Relaxed structures from a DFT study of an O vacancy near the interface of amorphous Al2O3 on bixbyite In2O3(001)

They can include metastable forms and reference structures, such as a clean host or a free molecule. Learned potentials proposed many of the starting structures, and made any amorphous part.

A reaction's end (Al44H2In48O137, charge +2), relaxed in r2SCAN:
231
Lattice="10.1571 0 0 0 10.1571 0 0 0 26.5713" pbc="T T T"
O 6.572 4 0.147
O 1.984 4.553 0.22
O 3.883 9.422 0.326
In 2.669 7.718 0.869
In 0.092 4.968 0.971
In 0.213 9.797 1.031
In 7.909 2.668 1.126
In 5.282 5.385 1.134
In 7.584 7.723 1.097
In 5.291 0.542 1.218
In 2.72 2.797 1.163
O 9.341 1.214 2.108
O 1.175 6.396 2.131
O 6.313 9.079 2.115
O 4.203 4.021 2.26
O 3.981 6.763 2.279
O 9.062 8.632 2.439
O 1.72 9.115 2.384
O 3.671 1.319 2.522
O 8.806 4.121 2.484
O 6.751 6.296 2.47
O 6.524 1.711 2.618
O 1.431 3.577 2.684
In 7.84 0.101 3.292
In 2.649 5.224 3.255
In 0.476 7.746 3.59
In 5.5 7.735 3.582
In 4.945 2.65 3.707
In 10.011 2.663 3.661
In 2.669 0.096 3.909
In 7.795 5.219 3.974
O 4.003 8.667 4.743
O 1.378 1.647 4.841
O 6.462 3.682 4.787
O 9.075 6.831 4.756
O 6.792 9.186 4.828
O 8.749 1.276 4.861
O 1.74 6.306 4.884
O 3.679 4.092 4.994
O 4.164 1.254 5.214
O 6.315 6.464 5.19
O 1.236 9.079 5.191
O 9.218 4.034 5.305
H 2.204 4.725 6.128
In 5.267 4.944 6.142
In 0.129 0.473 6.188
In 2.792 2.485 6.197
In 7.756 2.685 6.2
In 0.043 5.678 6.174
In 2.657 7.766 6.18
In 7.733 7.798 6.173
In 5.249 9.904 6.178
O 1.685 4.282 6.845
O 6.335 1.34 7.168
O 9.154 9.127 7.177
O 4.052 6.305 7.252
O 6.67 4.121 7.546
O 8.665 6.361 7.543
O 3.614 9.165 7.533
O 1.691 1.338 7.625
O 9.107 1.736 7.635
H 4.066 3.273 7.63
O 1.248 6.854 7.625
O 6.387 8.722 7.62
In 7.722 0.154 8.412
In 2.552 5.436 8.541
In 5.567 2.66 8.783
In 4.856 7.797 8.779
In 9.887 7.813 8.789
In 0.403 2.553 8.905
In 2.664 0.135 9.121
In 7.704 5.256 9.092
O 1.639 4.082 9.824
O 6.77 1.283 9.941
O 3.982 1.75 9.907
O 9.067 3.669 9.87
O 6.386 6.83 9.861
O 1.31 8.748 9.894
O 3.608 6.422 10.014
O 8.693 9.224 9.953
O 6.323 4.064 10.288
O 9.152 6.431 10.313
O 4.079 9.168 10.318
O 1.251 1.324 10.411
In 7.746 2.727 11.312
In 0.086 4.899 11.32
In 5.246 5.617 11.334
In 7.703 7.8 11.325
In 5.169 0.543 11.358
In 2.673 2.676 11.368
In 2.673 7.864 11.363
In 0.094 9.972 11.365
O 4.093 4.056 12.155
O 6.264 9.148 12.242
O 1.211 6.444 12.322
O 9.149 1.382 12.371
O 6.381 1.838 12.63
O 6.793 6.368 12.631
O 1.317 3.669 12.688
O 8.722 4.134 12.655
O 4.019 6.89 12.707
O 9.083 8.752 12.675
O 1.67 9.209 12.687
O 3.603 1.324 12.844
In 2.696 5.291 13.395
In 7.649 0.151 13.454
In 4.905 2.767 13.882
In 9.967 2.75 13.941
In 0.409 7.73 13.859
In 5.485 7.759 13.984
In 7.865 5.329 14.201
In 2.532 0.107 14.319
O 3.805 4.286 14.809
O 8.913 6.997 14.912
O 6.966 8.972 14.886
O 4.139 9.085 15.017
O 1.055 1.477 15.102
O 6.712 3.596 15.086
O 8.672 1.155 15.191
O 5.803 1.27 15.173
O 2.092 6.345 15.222
O 6.077 6.152 15.276
O 9.365 4.2 15.363
O 1.091 8.97 15.441
Al 7.248 2.028 15.795
Al 8 8.112 15.959
Al 4.763 0.201 16.081
Al 10.131 0.219 16.117
O 3.333 1.227 16.28
Al 6.03 4.745 16.288
Al 3.09 4.976 16.3
O 1.627 3.938 16.453
Al 1.722 7.353 16.687
Al 1.905 2.154 16.777
Al 0.069 4.81 16.775
O 9.123 9.1 16.93
O 4.627 4.098 17.142
O 0.176 6.542 17.248
O 7.046 7.631 17.346
O 7.489 4.888 17.384
O 7.323 2.109 17.549
O 5.641 9.985 17.523
O 0.609 1.132 17.554
O 3.031 6.255 17.581
O 1.446 8.587 17.988
Al 9.849 8.148 18.349
Al 8.029 3.495 18.445
O 9.795 3.987 18.389
Al 7.484 6.323 18.398
O 2.421 2.832 18.525
Al 5.876 8.426 18.484
Al 4.148 3.236 18.605
Al 6.526 0.874 18.709
O 4.186 8.218 18.939
O 5.965 6.516 19.238
Al 0.733 0.73 19.295
Al 3.784 6.422 19.302
Al 2.585 8.775 19.301
O 4.999 1.832 19.374
O 8.789 6.98 19.43
Al 1.1 3.604 19.491
O 6.834 9.435 19.568
O 9.739 9.532 19.628
O 6.905 3.942 19.705
O 4.205 4.598 19.706
O 2.431 0.298 19.779
O 7.705 1.477 20.012
O 2.188 7.262 20.103
O 0.278 2.195 20.222
O 1.828 4.731 20.65
Al 5.906 5.301 20.605
Al 8.222 9.883 20.657
Al 3.941 1.024 20.772
Al 6.509 2.584 20.915
O 4.38 6.357 21.194
Al 8.508 6.839 21.239
Al 1.553 6.33 21.442
O 3.103 2.443 21.537
Al 3.635 4.237 21.506
O 5.564 1.223 21.726
Al 9.336 2.304 21.664
O 7.26 5.734 21.696
O 5.45 3.942 21.782
O 7.862 8.421 21.791
O 3.742 9.493 21.764
O 9.153 0.562 22.038
O 10.004 6.181 21.953
O 7.803 3.005 22.079
Al 4.009 7.736 22.21
O 0.242 3.404 22.608
O 2.365 7.308 22.741
Al 1.927 2.814 22.943
O 1.482 0.948 22.958
Al 6.918 4.241 23.069
O 2.842 4.471 23.105
Al 2.933 10.148 23.184
Al 6.932 8.317 23.34
Al 0 0.054 23.395
Al 9.956 4.993 23.368
Al 5.72 1.188 23.472
O 5.215 7.762 23.521
O 0.119 8.543 23.923
O 6.888 10.028 23.989
O 4.098 0.915 24.118
O 8.425 4.697 24.124
O 6.174 2.728 24.158
O 6.101 5.385 24.157
O 7.95 7.382 24.41
O 0.884 5.849 24.508
Al 1.752 7.639 24.459
O 2.52 9.286 24.613
O 1.732 3.012 24.722
O 9.493 1.016 24.79
Al 4.865 6.398 24.887
Al 2.442 4.792 25.036
Al 7.496 5.799 25.226
O 3.151 6.776 25.342
Al 7.92 0.338 25.373
Al 9.454 7.764 25.366
Al 0.474 2.178 25.599
Al 5.351 3.231 25.623
O 4.236 4.615 25.612
Al 3.228 0.42 25.729
O 6.064 6.761 26.271
O 0.882 8.038 26.301
O 8.614 9.129 26.298
O 4.25 1.966 26.434
O 6.952 1.166 26.523
O 8.807 6.324 26.505
O 1.595 1.087 26.558
O 9.613 3.183 26.566

A reaction's end (Al44H2In48O137, charge +2), relaxed in r2SCAN:
231
Lattice="10.1571 0 0 0 10.1571 0 0 0 26.5713" pbc="T T T"
O 1.574 1.086 0.001
O 6.534 3.991 0.156
O 1.966 4.537 0.227
O 3.862 9.427 0.335
In 2.65 7.719 0.873
In 0.07 4.975 0.953
In 0.191 9.785 1.037
In 7.873 2.664 1.11
In 7.564 7.717 1.097
In 5.266 0.546 1.228
In 2.699 2.792 1.192
In 5.262 5.377 1.153
O 9.287 1.201 2.083
O 1.152 6.394 2.12
O 6.293 9.079 2.111
O 4.184 4.02 2.3
O 3.965 6.765 2.285
O 1.696 9.105 2.386
O 3.655 1.31 2.549
O 8.771 4.128 2.454
O 6.735 6.297 2.477
O 9.037 8.619 2.452
O 6.49 1.714 2.631
O 1.413 3.572 2.715
In 7.803 0.087 3.293
In 2.623 5.233 3.259
In 9.931 2.652 3.605
In 0.453 7.728 3.603
In 5.485 7.747 3.583
In 4.914 2.63 3.756
In 2.643 0.082 3.92
In 7.8 5.224 3.974
O 1.258 1.599 4.734
O 3.99 8.685 4.74
O 6.444 3.692 4.802
O 9.091 6.785 4.788
O 6.757 9.189 4.845
O 8.693 1.252 4.857
O 1.728 6.305 4.866
O 3.662 4.092 5.035
O 6.313 6.479 5.179
O 1.224 9.066 5.19
O 4.044 1.32 5.304
O 9.192 3.998 5.266
In 2.49 2.651 6.021
In 5.261 4.983 6.114
In 0.096 0.447 6.176
In 7.741 2.67 6.193
In 0.124 5.566 6.184
In 2.653 7.746 6.163
In 7.741 7.778 6.173
In 5.203 9.937 6.19
O 6.316 1.345 7.208
O 1.366 4.075 7.207
O 9.152 9.097 7.169
O 4.029 6.263 7.26
O 1.712 1.301 7.527
O 8.68 6.314 7.533
O 3.62 9.123 7.529
O 9.093 1.727 7.623
O 6.568 4.107 7.581
O 1.244 6.881 7.593
O 6.387 8.724 7.613
H 3.866 3.587 7.821
In 7.756 0.119 8.401
H 3.625 3.106 8.37
In 2.467 5.463 8.539
In 0.486 2.695 8.752
In 4.861 7.789 8.774
In 9.899 7.797 8.781
In 5.79 2.608 8.902
In 2.667 0.154 9.065
In 7.743 5.258 9.104
O 4.04 1.827 9.807
O 9.114 3.671 9.85
O 6.402 6.825 9.86
O 1.331 8.758 9.873
O 8.726 9.204 9.944
O 6.878 1.21 10.014
O 1.705 4.142 9.967
O 3.612 6.444 9.992
O 1.289 1.372 10.32
O 6.413 4.064 10.349
O 9.184 6.432 10.323
O 4.089 9.22 10.3
In 7.851 2.723 11.348
In 0.135 4.904 11.335
In 5.264 5.63 11.33
In 7.734 7.801 11.325
In 2.693 7.885 11.348
In 0.136 10.01 11.318
In 5.192 0.538 11.375
In 2.687 2.695 11.357
O 4.135 4.06 12.154
O 6.289 9.142 12.248
O 1.24 6.465 12.335
O 9.221 1.39 12.39
O 6.428 1.84 12.627
O 6.82 6.371 12.63
O 1.365 3.673 12.741
O 8.778 4.149 12.674
O 4.043 6.906 12.694
O 9.115 8.782 12.651
O 1.694 9.242 12.666
O 3.637 1.333 12.809
In 2.728 5.306 13.4
In 7.691 0.151 13.451
In 0.422 7.758 13.841
In 4.942 2.785 13.864
In 10.014 2.769 13.971
In 5.512 7.769 13.977
In 7.891 5.339 14.206
In 2.553 0.118 14.309
O 3.846 4.301 14.813
O 8.934 7.015 14.903
O 6.988 8.986 14.887
O 4.162 9.103 14.999
O 1.081 1.473 15.113
O 6.735 3.606 15.081
O 8.694 1.161 15.196
O 5.818 1.286 15.17
O 2.127 6.343 15.234
O 6.102 6.166 15.276
O 9.375 4.207 15.383
O 1.112 8.972 15.435
Al 7.268 2.036 15.794
Al 8.014 8.117 15.96
Al 4.781 0.213 16.075
Al 10.15 0.218 16.121
O 3.352 1.231 16.285
Al 6.037 4.751 16.279
Al 3.106 4.982 16.301
O 1.645 3.938 16.454
Al 1.736 7.354 16.688
Al 1.923 2.153 16.786
Al 0.088 4.812 16.787
O 9.14 9.1 16.931
O 4.641 4.104 17.148
O 0.189 6.544 17.251
O 7.055 7.64 17.348
O 7.492 4.894 17.386
O 5.652 9.992 17.521
O 0.621 1.133 17.559
O 7.335 2.114 17.55
O 3.041 6.256 17.591
O 1.455 8.59 17.988
Al 8.033 3.505 18.445
O 9.803 3.991 18.396
Al 7.484 6.328 18.399
Al 9.858 8.147 18.351
O 2.43 2.835 18.532
Al 5.879 8.434 18.482
Al 4.157 3.243 18.608
Al 6.534 0.88 18.709
O 4.192 8.226 18.943
O 5.964 6.519 19.238
Al 0.735 0.73 19.3
Al 3.792 6.427 19.307
Al 2.589 8.778 19.303
O 5.007 1.836 19.38
O 8.791 6.98 19.431
Al 1.106 3.602 19.499
O 6.838 9.439 19.567
O 9.743 9.531 19.631
O 6.907 3.943 19.708
O 4.207 4.601 19.713
O 2.434 0.3 19.782
O 7.709 1.478 20.02
O 2.189 7.268 20.109
O 0.279 2.194 20.226
Al 5.903 5.302 20.607
O 1.829 4.734 20.656
Al 8.223 9.882 20.659
Al 3.938 1.025 20.776
Al 6.503 2.583 20.916
O 4.38 6.363 21.198
Al 8.504 6.839 21.24
Al 1.549 6.333 21.444
O 3.096 2.443 21.539
Al 3.629 4.236 21.511
O 5.556 1.224 21.731
Al 9.324 2.302 21.66
O 7.256 5.735 21.699
O 5.445 3.942 21.785
O 7.854 8.42 21.791
O 3.735 9.494 21.772
O 9.148 0.561 22.04
O 9.999 6.181 21.956
O 7.792 3.001 22.087
Al 4 7.737 22.215
O 0.23 3.403 22.605
O 2.358 7.305 22.75
Al 1.915 2.812 22.943
O 1.473 0.947 22.959
Al 6.904 4.239 23.074
O 2.834 4.465 23.111
Al 2.924 10.149 23.19
Al 6.917 8.32 23.337
Al 10.148 0.054 23.398
Al 9.944 4.99 23.369
Al 5.708 1.189 23.477
O 5.202 7.763 23.528
O 0.106 8.54 23.922
O 6.876 10.03 23.987
O 4.086 0.916 24.128
O 8.412 4.702 24.125
O 6.156 2.731 24.165
O 6.085 5.386 24.158
O 7.934 7.388 24.41
O 0.874 5.841 24.513
Al 1.74 7.639 24.466
O 2.502 9.29 24.619
O 1.715 3.005 24.723
O 9.479 1.011 24.796
Al 4.848 6.396 24.895
Al 2.424 4.781 25.04
Al 7.48 5.807 25.22
Al 7.903 0.335 25.375
O 3.137 6.783 25.356
Al 9.437 7.768 25.365
Al 0.458 2.175 25.606
Al 5.32 3.229 25.625
O 4.214 4.618 25.613
Al 3.206 0.423 25.738
O 6.048 6.753 26.279
O 0.862 8.036 26.3
O 8.595 9.126 26.303
O 4.22 1.97 26.448
O 6.922 1.158 26.519
O 8.789 6.325 26.499
O 9.59 3.182 26.563

A reaction's end (Al44H2In48O137, charge +2), relaxed in HSE06:
231
Lattice="10.1571 0 0 0 10.1571 0 0 0 26.5713" pbc="T T T"
O 6.439 3.988 0.188
O 1.964 4.516 0.274
O 3.874 9.507 0.365
In 2.693 7.791 0.916
In 0.08 4.992 1.019
In 0.215 9.841 1.044
In 7.88 2.699 1.093
In 7.598 7.772 1.107
In 5.301 0.595 1.227
In 2.716 2.798 1.234
In 5.346 5.438 1.25
O 9.317 1.246 2.09
O 1.184 6.428 2.141
O 6.315 9.112 2.118
O 4.195 4.067 2.286
O 4.002 6.808 2.323
O 1.711 9.168 2.407
O 8.769 4.145 2.465
O 6.794 6.359 2.51
O 9.066 8.671 2.462
O 3.679 1.35 2.567
O 6.509 1.743 2.63
O 1.42 3.613 2.722
In 7.828 0.131 3.292
In 2.646 5.261 3.283
In 9.975 2.677 3.628
In 0.474 7.769 3.612
In 5.519 7.794 3.617
In 4.934 2.677 3.752
In 2.661 0.141 3.956
In 7.825 5.252 4.006
O 1.321 1.675 4.809
O 6.465 3.717 4.797
O 9.116 6.818 4.799
O 4.011 8.73 4.759
O 6.787 9.22 4.846
O 8.743 1.283 4.852
O 1.741 6.345 4.876
O 3.685 4.136 4.996
O 6.329 6.494 5.201
O 1.247 9.106 5.202
O 4.087 1.351 5.303
O 9.228 4.04 5.259
In 2.612 2.694 6.122
In 5.269 4.978 6.145
In 0.123 0.488 6.188
In 7.791 2.705 6.174
In 0.154 5.599 6.195
In 2.668 7.766 6.171
In 7.758 7.809 6.176
In 5.224 9.968 6.184
O 6.357 1.381 7.16
O 1.361 4.077 7.222
O 4.064 6.329 7.241
O 9.158 9.14 7.178
O 6.738 4.169 7.514
O 8.712 6.368 7.541
O 3.621 9.147 7.538
O 1.712 1.316 7.57
O 9.099 1.743 7.638
O 1.289 6.866 7.624
O 6.386 8.766 7.609
H 4.084 3.558 7.729
In 7.73 0.168 8.403
In 2.56 5.392 8.491
In 5.694 2.732 8.718
In 0.47 2.712 8.761
In 4.864 7.811 8.754
In 9.891 7.803 8.758
In 2.568 0.074 9.047
H 3.31 2.548 9.064
In 7.754 5.279 9.086
O 3.839 1.954 9.613
O 6.389 6.837 9.844
O 6.667 1.272 9.947
O 9.096 3.672 9.863
O 1.29 8.736 9.895
O 8.69 9.233 9.936
O 1.717 4.121 9.97
O 3.608 6.476 9.969
O 1.266 1.358 10.345
O 6.364 4.073 10.271
O 9.175 6.439 10.319
O 4.051 9.297 10.304
In 7.765 2.725 11.302
In 0.105 4.897 11.328
In 5.232 5.613 11.293
In 7.724 7.78 11.307
In 2.676 7.869 11.346
In 0.099 10.007 11.321
In 5.222 0.482 11.425
In 2.597 2.68 11.447
O 4.1 4.037 12.133
O 1.225 6.446 12.345
O 6.304 9.106 12.26
O 9.151 1.377 12.361
O 6.408 1.813 12.635
O 8.724 4.124 12.633
O 6.786 6.346 12.597
O 9.097 8.77 12.633
O 4.027 6.885 12.675
O 1.673 9.223 12.655
O 3.639 1.301 12.758
O 1.301 3.678 12.76
In 2.72 5.297 13.398
In 7.688 0.116 13.471
In 0.383 7.745 13.82
In 4.922 2.737 13.884
In 9.958 2.726 13.949
In 5.515 7.722 13.969
In 7.853 5.305 14.169
In 2.545 0.053 14.313
O 3.767 4.205 14.785
O 8.897 6.984 14.849
O 6.983 8.94 14.894
O 4.172 9.057 14.954
O 1.047 1.413 15.059
O 6.699 3.564 15.091
O 8.669 1.131 15.193
O 5.803 1.23 15.184
O 6.085 6.112 15.247
O 9.318 4.164 15.33
O 2.161 6.29 15.251
O 1.09 8.92 15.416
Al 7.24 1.998 15.8
Al 8.01 8.063 15.968
Al 4.783 0.126 16.083
Al 10.144 0.166 16.101
O 3.333 1.152 16.199
Al 6.043 4.732 16.292
Al 3.051 4.898 16.288
O 1.581 3.856 16.397
Al 1.92 2.088 16.726
Al 0.033 4.749 16.732
Al 1.677 7.241 16.71
O 9.143 9.057 16.923
O 4.621 4.078 17.103
O 0.097 6.481 17.178
O 7.474 4.862 17.406
O 7.067 7.581 17.36
O 0.65 1.065 17.525
O 7.291 2.057 17.556
O 2.842 6.083 17.647
O 5.573 9.888 17.577
O 1.465 8.475 18.019
O 9.766 3.917 18.321
O 2.458 2.777 18.448
Al 8.003 3.448 18.439
Al 7.604 6.31 18.419
Al 9.865 8.144 18.373
Al 4.177 3.202 18.569
Al 5.86 8.284 18.584
Al 6.501 0.809 18.722
O 4.144 7.977 18.961
Al 0.77 0.706 19.275
Al 2.607 8.705 19.35
O 5.006 1.806 19.372
Al 1.108 3.585 19.358
Al 3.367 6.211 19.406
O 6.222 6.594 19.41
O 8.916 6.953 19.452
O 6.824 9.407 19.592
O 9.748 9.543 19.602
O 6.935 3.912 19.73
O 4.301 4.566 19.656
O 2.467 0.257 19.756
O 7.718 1.453 20.029
O 0.314 2.191 20.169
O 1.9 4.871 20.26
O 2.122 7.319 20.305
Al 5.952 5.318 20.607
Al 8.244 9.84 20.653
Al 3.939 1.017 20.776
Al 6.5 2.572 20.924
O 4.295 6.262 21.215
Al 8.579 6.787 21.26
Al 3.699 4.246 21.421
O 3.108 2.482 21.509
Al 9.28 2.271 21.569
Al 1.679 6.164 21.642
O 5.542 1.234 21.733
O 7.321 5.682 21.743
O 5.459 3.951 21.796
O 7.908 8.378 21.792
O 3.749 9.504 21.78
O 9.187 0.54 22.011
O 10.069 6.122 22.003
O 7.772 2.949 22.111
Al 3.999 7.723 22.192
O 0.163 3.393 22.508
O 2.508 4.676 22.702
Al 1.842 2.864 22.816
O 2.417 7.351 22.868
O 1.508 0.983 22.955
Al 6.955 4.246 23.083
Al 2.952 0.008 23.208
Al 6.949 8.315 23.329
Al 0.022 0.089 23.396
Al 9.981 4.962 23.398
Al 5.738 1.205 23.477
O 5.234 7.737 23.485
O 0.137 8.586 23.958
O 6.907 10.037 23.977
O 4.121 0.937 24.134
O 6.178 2.74 24.178
O 8.453 4.699 24.165
O 6.139 5.391 24.187
O 7.963 7.417 24.433
Al 1.778 7.715 24.533
O 1.67 3.159 24.604
O 0.875 5.882 24.572
O 2.514 9.364 24.664
O 9.506 1.062 24.783
Al 4.846 6.375 24.888
Al 2.336 4.867 25.147
Al 7.518 5.844 25.224
O 4.118 4.611 25.321
Al 7.936 0.363 25.363
Al 9.471 7.802 25.385
O 3.156 6.839 25.468
Al 0.48 2.26 25.569
Al 5.273 3.289 25.574
Al 3.235 0.491 25.748
O 6.044 6.738 26.296
O 0.888 8.094 26.339
O 8.627 9.165 26.31
O 4.223 2.027 26.446
O 1.597 1.187 26.543
O 6.967 1.165 26.531
O 8.805 6.362 26.53
O 9.6 3.233 26.561

A reaction's end (Al44H2In48O137, charge +2), relaxed in HSE06:
231
Lattice="10.1571 0 0 0 10.1571 0 0 0 26.5713" pbc="T T T"
O 1.561 1.093 0.01
O 9.571 3.176 -0.001
O 6.474 3.941 0.217
O 1.947 4.5 0.218
O 3.852 9.442 0.349
In 2.656 7.73 0.876
In 0.066 4.963 0.953
In 7.865 2.65 1.12
In 7.57 7.717 1.106
In 0.19 9.788 1.054
In 5.264 0.544 1.233
In 2.699 2.788 1.209
In 5.276 5.377 1.18
O 9.281 1.196 2.097
O 1.144 6.381 2.124
O 6.293 9.071 2.115
O 4.171 4.029 2.318
O 3.965 6.763 2.283
O 1.69 9.101 2.396
O 8.769 4.118 2.46
O 6.742 6.301 2.488
O 9.037 8.621 2.463
O 3.654 1.31 2.561
O 6.48 1.696 2.644
O 1.415 3.565 2.727
In 7.798 0.084 3.301
In 2.612 5.232 3.259
In 9.932 2.646 3.609
In 0.452 7.72 3.604
In 5.488 7.747 3.589
In 4.911 2.629 3.762
In 2.645 0.077 3.926
In 7.804 5.217 3.979
O 1.26 1.594 4.744
O 3.993 8.68 4.743
O 6.447 3.688 4.804
O 9.093 6.776 4.793
O 8.699 1.248 4.858
O 1.73 6.303 4.867
O 6.758 9.181 4.85
O 3.671 4.075 5.059
O 6.316 6.472 5.181
O 1.228 9.062 5.19
O 4.048 1.31 5.304
O 9.191 3.997 5.269
In 2.492 2.639 6.027
In 5.266 4.98 6.117
In 0.098 0.443 6.177
In 7.745 2.663 6.19
In 0.125 5.561 6.186
In 2.652 7.745 6.164
In 7.741 7.772 6.176
In 5.206 9.933 6.193
O 6.327 1.34 7.208
O 1.368 4.07 7.208
O 9.15 9.095 7.166
O 4.027 6.256 7.26
O 1.714 1.298 7.531
O 8.682 6.312 7.536
O 3.623 9.117 7.53
O 9.1 1.724 7.619
O 6.563 4.1 7.582
O 1.243 6.875 7.592
O 6.386 8.724 7.612
H 3.868 3.586 7.831
In 7.761 0.119 8.397
H 3.626 3.105 8.38
In 2.468 5.466 8.536
In 0.489 2.697 8.751
In 4.861 7.79 8.774
In 9.902 7.798 8.778
In 5.8 2.605 8.902
In 2.67 0.154 9.066
In 7.748 5.258 9.107
O 4.051 1.831 9.805
O 9.12 3.673 9.851
O 6.399 6.821 9.857
O 1.331 8.763 9.87
O 8.73 9.202 9.932
O 6.885 1.216 10.007
O 1.704 4.151 9.961
O 3.61 6.455 9.985
O 1.298 1.378 10.315
O 6.423 4.065 10.343
O 9.188 6.433 10.319
O 4.087 9.226 10.298
In 7.853 2.727 11.347
In 0.14 4.91 11.335
In 5.267 5.631 11.325
In 7.732 7.803 11.316
In 2.695 7.887 11.347
In 0.138 10.017 11.307
In 5.197 0.54 11.37
In 2.694 2.705 11.352
O 4.136 4.069 12.151
O 6.3 9.151 12.234
O 9.22 1.392 12.384
O 1.244 6.467 12.354
O 6.43 1.838 12.621
O 6.821 6.374 12.619
O 9.114 8.792 12.629
O 1.695 9.248 12.65
O 1.37 3.68 12.731
O 8.785 4.151 12.666
O 4.046 6.905 12.688
O 3.642 1.34 12.799
In 7.694 0.151 13.443
In 2.738 5.308 13.407
In 0.406 7.778 13.822
In 4.944 2.774 13.859
In 10.023 2.769 13.959
In 5.519 7.765 13.967
In 7.893 5.335 14.197
In 2.553 0.111 14.302
O 3.851 4.285 14.809
O 8.935 7.01 14.88
O 6.997 8.974 14.869
O 4.176 9.114 14.969
O 1.077 1.468 15.098
O 6.738 3.603 15.079
O 8.69 1.155 15.188
O 5.819 1.291 15.172
O 6.116 6.159 15.264
O 2.16 6.32 15.256
O 9.376 4.194 15.369
O 1.103 8.976 15.403
Al 7.271 2.034 15.793
Al 8.014 8.102 15.947
Al 4.784 0.209 16.065
Al 10.154 0.207 16.105
O 3.346 1.216 16.262
Al 6.036 4.746 16.27
Al 3.107 4.96 16.303
O 1.643 3.918 16.449
Al 1.736 7.297 16.711
Al 1.925 2.136 16.775
Al 0.083 4.786 16.779
O 9.145 9.084 16.913
O 4.644 4.098 17.147
O 0.177 6.517 17.24
O 7.058 7.636 17.344
O 7.484 4.89 17.388
O 0.633 1.111 17.546
O 5.641 9.988 17.521
O 7.334 2.107 17.552
O 3.027 6.218 17.615
O 1.453 8.556 17.982
Al 9.851 8.143 18.34
Al 8.025 3.501 18.443
O 9.797 3.973 18.386
Al 7.486 6.326 18.397
O 2.433 2.824 18.524
Al 5.879 8.427 18.481
Al 4.158 3.239 18.609
Al 6.526 0.877 18.712
O 4.189 8.205 18.932
O 5.977 6.519 19.247
Al 0.738 0.721 19.289
Al 3.78 6.415 19.321
Al 2.589 8.761 19.297
O 5.002 1.831 19.382
O 8.795 6.977 19.426
Al 1.105 3.59 19.487
O 6.836 9.439 19.56
O 9.741 9.527 19.615
O 6.908 3.933 19.712
O 4.215 4.594 19.715
O 2.433 0.282 19.776
O 7.703 1.471 20.029
O 2.197 7.265 20.123
O 0.275 2.183 20.212
O 1.83 4.728 20.634
Al 5.906 5.298 20.608
Al 8.226 9.874 20.651
Al 3.932 1.019 20.779
Al 6.496 2.579 20.922
O 4.376 6.357 21.197
Al 8.508 6.833 21.236
O 3.089 2.437 21.533
Al 3.626 4.225 21.504
Al 1.564 6.317 21.454
Al 9.31 2.29 21.644
O 5.544 1.228 21.737
O 7.263 5.727 21.695
O 5.443 3.943 21.79
O 7.854 8.414 21.785
O 3.733 9.494 21.78
O 9.155 0.55 22.033
O 10.009 6.179 21.951
O 7.783 2.988 22.096
Al 4 7.733 22.217
O 0.215 3.4 22.582
O 2.365 7.301 22.759
Al 1.895 2.809 22.925
O 1.474 0.944 22.959
Al 6.909 4.238 23.078
O 2.804 4.461 23.087
Al 2.927 10.153 23.198
Al 6.914 8.329 23.331
Al 10.15 0.055 23.401
Al 9.954 4.989 23.36
Al 5.703 1.198 23.482
O 5.207 7.755 23.523
O 0.117 8.544 23.934
O 6.872 10.036 23.987
O 4.085 0.919 24.137
O 8.42 4.722 24.118
O 6.15 2.734 24.18
O 6.098 5.389 24.166
O 7.939 7.421 24.413
O 0.886 5.836 24.51
Al 1.75 7.64 24.474
O 2.503 9.296 24.626
O 1.688 3.004 24.704
O 9.474 1.008 24.797
Al 4.844 6.375 24.908
Al 2.406 4.761 25.034
Al 7.493 5.846 25.196
Al 7.901 0.33 25.378
O 3.144 6.798 25.381
Al 9.447 7.787 25.376
Al 0.449 2.177 25.612
Al 5.299 3.227 25.633
O 4.197 4.616 25.578
Al 3.199 0.43 25.746
O 6.056 6.729 26.289
O 0.867 8.045 26.314
O 8.601 9.132 26.318
O 6.923 1.139 26.533
O 4.203 1.969 26.458
O 8.792 6.335 26.496
